Relaxed crystal structures

CuPt5O8 (P-4m2), relaxed in r2SCAN:
{"group": "P-4m2", "cell": {"a": 5.48, "c": 5.686}, "sites": [["Cu", "1a", 0, 0, 0], ["Pt", "1d", 0, 0, 0.5], ["Pt", "4k", 0.249, 0.5, 0.2457], ["O", "4h", 0.2451, 0.2451, 0], ["O", "4i", 0.2513, 0.2513, 0.5]]}

TlPtO3 (Fd-3m), relaxed in r2SCAN:
{"group": "Fd-3m", "origin": 2, "cell": {"a": 10.228}, "sites": [["Tl", "16d", 0.5, 0.5, 0.5], ["Pt", "16c", 0, 0, 0], ["O", "48f", 0.3307, 0.125, 0.125]]}

PtIrO4 (P2/m), relaxed in r2SCAN:
{"group": "P2/m", "cell": {"a": 4.442, "b": 3.163, "c": 4.579, "beta": 89.75}, "sites": [["Pt", "1a", 0, 0, 0], ["Ir", "1h", 0.5, 0.5, 0.5], ["O", "2m", 0.2844, 0, 0.336], ["O", "2n", 0.7737, 0.5, 0.1638]]}

Pt5AuO8 (P-4m2), relaxed in r2SCAN:
{"group": "P-4m2", "cell": {"a": 5.572, "c": 5.708}, "sites": [["Au", "1a", 0, 0, 0], ["Pt", "1d", 0, 0, 0.5], ["Pt", "4k", 0.2512, 0.5, 0.2518], ["O", "4h", 0.2543, 0.2543, 0], ["O", "4i", 0.2507, 0.2507, 0.5]]}

LiPt2O4 (C2/c), relaxed in r2SCAN:
{"group": "C2/c", "cell": {"a": 8.643, "b": 8.634, "c": 6.157, "beta": 131.49}, "sites": [["Li", "4e", 0, 0.3616, 0.25], ["Pt", "4a", 0, 0, 0], ["Pt", "4c", 0.25, 0.25, 0], ["O", "8f", 0.0236, 0.2334, 0.0143], ["O", "8f", 0.2052, 0.0157, 0.9403]]}
